Relaxed structures: Fm-3m TiN(100) on Fm-3m Li2Te(110)

10 cells of TiN(100) on 3 of Li2Te(110), with [01-3] along [001]; the film is strained by +2.8% and −3.1% in the plane and +0.3% along its normal. The learned potential PET-MAD placed the film on the substrate, for up to three pairs of terminations. DFT then relaxed up to 6 Å on each side of the interface, with the rest of the substrate held and the rest of the film rigid, and the same atoms of each slab alone.

The interface (48 Li, 60 N, 24 Te and 60 Ti atoms), relaxed in r2SCAN+rVV10:
192
Lattice="0 6.484 0 -13.7547 0 0 0 0 43.2" pbc="T T F"
Te -11.454 3.242 6.866
Te -6.869 3.242 6.866
Te -2.284 3.242 6.866
Li -13.746 1.809 7.038
Li -9.161 1.809 7.038
Li -4.576 1.809 7.038
Li -13.748 4.674 7.04
Li -9.163 4.674 7.04
Li -4.578 4.674 7.04
Te -13.752 0 9.127
Te -9.167 0 9.127
Te -4.582 0 9.127
Li -11.461 1.647 9.144
Li -6.876 1.647 9.144
Li -2.291 1.647 9.144
Li -11.461 4.837 9.139
Li -6.877 4.837 9.139
Li -2.292 4.837 9.139
Li -9.17 1.621 11.434
Li -4.585 1.621 11.434
Li 0 1.621 11.434
Te -11.462 3.242 11.434
Te -6.877 3.242 11.434
Te -2.292 3.242 11.434
Li -9.17 4.863 11.434
Li -4.585 4.863 11.434
Li 0 4.863 11.434
Te -9.17 0 13.726
Te -4.585 0 13.726
Te 0 0 13.726
Li -11.462 1.621 13.726
Li -6.877 1.621 13.726
Li -2.292 1.621 13.726
Li -11.462 4.863 13.726
Li -6.877 4.863 13.726
Li -2.292 4.863 13.726
Li -9.17 1.621 16.019
Li -4.585 1.621 16.019
Li 0 1.621 16.019
Te -11.462 3.242 16.019
Te -6.877 3.242 16.019
Te -2.292 3.242 16.019
Li -9.17 4.863 16.019
Li -4.585 4.863 16.019
Li 0 4.863 16.019
Te -9.17 0 18.311
Te -4.585 0 18.311
Te 0 0 18.311
Li -11.462 1.621 18.311
Li -6.877 1.621 18.311
Li -2.292 1.621 18.311
Li -11.462 4.863 18.311
Li -6.877 4.863 18.311
Li -2.292 4.863 18.311
Li -13.729 1.676 20.526
Li -4.621 4.808 20.527
Li -9.15 1.618 20.611
Li -4.644 1.602 20.579
Te -2.298 3.243 20.578
Li -13.706 4.881 20.579
Li -9.2 4.863 20.609
Te -6.892 3.2 20.673
Te -11.459 3.283 20.674
Li -11.451 1.322 22.522
Li -6.905 5.157 22.524
Li -2.366 1.52 22.667
Li -2.236 4.96 22.677
Te -0.028 0.072 22.756
Te -4.575 6.411 22.757
Te -9.18 6.481 22.855
Li -6.681 1.695 23.392
Li -11.697 4.781 23.394
N -6.442 1.939 25.537
N -11.947 4.54 25.537
N -2.318 3.24 25.601
N -10.603 0.669 25.73
N -13.328 1.956 25.715
N -9.195 3.24 25.658
N -5.064 4.524 25.714
N -7.787 5.811 25.732
Ti -12.678 0.013 25.784
N -3.667 0.654 25.766
Ti -8.546 1.268 25.784
Ti -11.24 2.603 25.843
Ti -4.347 2.598 25.838
Ti -7.151 3.877 25.843
Ti -0.29 3.882 25.838
Ti -9.843 5.212 25.785
N -0.97 5.827 25.763
Ti -5.713 6.467 25.787
Ti -1.618 1.282 25.861
Ti -3.02 5.199 25.86
N -12.636 0.002 27.811
Ti -10.588 0.637 27.835
N -8.514 1.296 27.802
N -1.633 1.297 27.835
Ti -13.303 1.94 27.849
Ti -6.445 1.924 27.815
N -11.255 2.602 27.808
N -4.381 2.595 27.813
Ti -9.196 3.24 27.832
N -7.137 3.878 27.808
N -0.256 3.885 27.812
Ti -5.087 4.54 27.85
Ti -11.946 4.557 27.814
N -9.877 5.184 27.802
N -3.003 5.183 27.835
Ti -7.803 5.843 27.836
N -5.756 6.479 27.812
Ti -3.705 0.641 27.866
Ti -2.318 3.24 27.852
Ti -0.931 5.839 27.865
Ti -5.758 0.002 29.908
Ti -8.507 1.289 29.899
Ti -1.627 1.294 29.918
N -6.444 1.944 29.947
Ti -11.248 2.596 29.905
Ti -4.377 2.591 29.906
Ti -7.142 3.884 29.906
Ti -0.26 3.889 29.906
N -11.946 4.536 29.947
Ti -9.883 5.191 29.899
Ti -3.008 5.187 29.918
Ti -12.633 6.478 29.907
N -10.571 0.648 29.959
N -3.697 0.647 29.973
N -13.318 1.945 29.964
N -9.195 3.24 29.955
N -2.318 3.24 29.962
N -5.073 4.536 29.964
N -7.819 5.832 29.959
N -0.939 5.833 29.972
N -8.505 1.294 32.037
N -1.628 1.294 32.037
N -11.256 2.591 32.037
N -4.379 2.591 32.037
N -7.13 3.888 32.037
N -0.252 3.888 32.037
N -9.881 5.185 32.037
N -3.003 5.185 32.037
N -12.632 6.481 32.037
N -5.754 6.481 32.037
Ti -10.571 0.647 32.067
Ti -3.694 0.647 32.067
Ti -13.322 1.944 32.067
Ti -6.445 1.944 32.067
Ti -9.196 3.241 32.067
Ti -2.318 3.241 32.067
Ti -11.947 4.538 32.067
Ti -5.069 4.538 32.067
Ti -7.82 5.834 32.067
Ti -0.943 5.834 32.067
Ti -8.506 1.295 34.148
Ti -1.629 1.295 34.148
Ti -11.257 2.592 34.148
Ti -4.38 2.592 34.148
Ti -7.131 3.888 34.148
Ti -0.253 3.888 34.148
Ti -9.882 5.185 34.148
Ti -3.004 5.185 34.148
Ti -12.632 6.482 34.148
Ti -5.755 6.482 34.148
N -10.567 0.646 34.169
N -3.69 0.646 34.169
N -13.318 1.942 34.169
N -6.441 1.942 34.169
N -9.192 3.239 34.169
N -2.315 3.239 34.169
N -11.943 4.536 34.169
N -5.066 4.536 34.169
N -7.816 5.833 34.169
N -0.939 5.833 34.169
Ti -10.568 0.646 36.152
Ti -3.69 0.646 36.152
Ti -13.319 1.943 36.152
Ti -6.441 1.943 36.152
Ti -9.192 3.24 36.152
Ti -2.315 3.24 36.152
Ti -11.943 4.537 36.152
Ti -5.066 4.537 36.152
Ti -7.817 5.833 36.152
Ti -0.939 5.833 36.152
N -8.503 1.296 36.338
N -1.625 1.296 36.338
N -11.254 2.592 36.338
N -4.376 2.592 36.338
N -7.127 3.889 36.338
N -0.25 3.889 36.338
N -9.878 5.186 36.338
N -3.001 5.186 36.338
N -12.629 6.483 36.338
N -5.752 6.483 36.338

The strained slab of Fm-3m TiN(100) alone (60 N and 60 Ti atoms), relaxed in r2SCAN+rVV10:
120
Lattice="0 6.484 0 -13.7547 0 0 0 0 24" pbc="T T F"
N -10.572 0.647 6.67
N -3.694 0.647 6.67
N -13.323 1.944 6.67
N -6.445 1.944 6.67
N -9.196 3.241 6.67
N -2.319 3.241 6.67
N -11.947 4.538 6.67
N -5.07 4.538 6.67
N -7.821 5.834 6.67
N -0.944 5.834 6.67
Ti -8.509 1.296 6.847
Ti -1.631 1.296 6.847
Ti -11.259 2.592 6.847
Ti -4.382 2.592 6.847
Ti -7.133 3.889 6.847
Ti -0.256 3.889 6.847
Ti -9.884 5.186 6.847
Ti -3.007 5.186 6.847
Ti -12.635 6.483 6.847
Ti -5.758 6.483 6.847
N -8.508 1.296 8.82
N -1.631 1.296 8.82
N -11.259 2.592 8.82
N -4.382 2.592 8.82
N -7.133 3.889 8.82
N -0.256 3.889 8.82
N -9.884 5.186 8.82
N -3.006 5.186 8.82
N -12.635 6.483 8.821
N -5.757 6.483 8.821
Ti -10.572 0.647 8.857
Ti -3.694 0.647 8.857
Ti -13.322 1.944 8.856
Ti -6.445 1.944 8.856
Ti -9.196 3.241 8.857
Ti -2.319 3.241 8.856
Ti -11.947 4.537 8.856
Ti -5.07 4.538 8.856
Ti -7.82 5.835 8.856
Ti -0.943 5.835 8.856
Ti -8.508 1.295 10.908
Ti -1.631 1.295 10.909
Ti -11.259 2.592 10.909
Ti -4.382 2.592 10.909
Ti -7.133 3.889 10.909
Ti -0.255 3.889 10.909
Ti -9.883 5.186 10.908
Ti -3.006 5.186 10.909
Ti -12.635 6.483 10.909
Ti -5.757 6.483 10.909
N -10.572 0.647 10.971
N -3.694 0.647 10.971
N -13.322 1.944 10.971
N -6.445 1.944 10.971
N -9.196 3.241 10.971
N -2.318 3.241 10.971
N -11.946 4.537 10.971
N -5.07 4.537 10.971
N -7.82 5.834 10.971
N -0.943 5.834 10.971
N -8.507 1.295 13.045
N -1.629 1.295 13.045
N -11.257 2.592 13.045
N -4.38 2.592 13.045
N -7.131 3.889 13.045
N -0.254 3.889 13.045
N -9.882 5.186 13.045
N -3.005 5.186 13.045
N -12.633 6.482 13.045
N -5.756 6.482 13.045
Ti -10.573 0.648 13.075
Ti -3.695 0.648 13.075
Ti -13.323 1.945 13.075
Ti -6.446 1.945 13.075
Ti -9.197 3.242 13.075
Ti -2.32 3.242 13.075
Ti -11.948 4.538 13.075
Ti -5.071 4.538 13.075
Ti -7.822 5.835 13.075
Ti -0.944 5.835 13.075
N -10.569 0.646 15.178
N -3.691 0.646 15.178
Ti -8.507 1.296 15.157
Ti -1.63 1.296 15.157
N -13.32 1.943 15.178
N -6.442 1.943 15.178
Ti -11.258 2.592 15.157
Ti -4.381 2.592 15.157
N -9.193 3.24 15.178
N -2.316 3.24 15.178
Ti -7.132 3.889 15.157
Ti -0.255 3.889 15.157
N -11.944 4.537 15.178
N -5.067 4.537 15.178
Ti -9.883 5.186 15.157
Ti -3.005 5.186 15.157
N -7.818 5.834 15.178
N -0.94 5.834 15.178
Ti -12.634 6.483 15.157
Ti -5.756 6.483 15.157
Ti -10.569 0.647 17.16
Ti -3.692 0.647 17.16
Ti -13.32 1.944 17.16
Ti -6.443 1.944 17.16
Ti -9.194 3.241 17.16
Ti -2.316 3.241 17.16
Ti -11.944 4.537 17.16
Ti -5.067 4.537 17.16
Ti -7.818 5.834 17.16
Ti -0.941 5.834 17.16
N -12.63 0 17.346
N -5.753 0 17.346
N -8.504 1.296 17.346
N -1.627 1.296 17.346
N -11.255 2.593 17.346
N -4.378 2.593 17.346
N -7.129 3.89 17.346
N -0.251 3.89 17.346
N -9.88 5.187 17.346
N -3.002 5.187 17.346
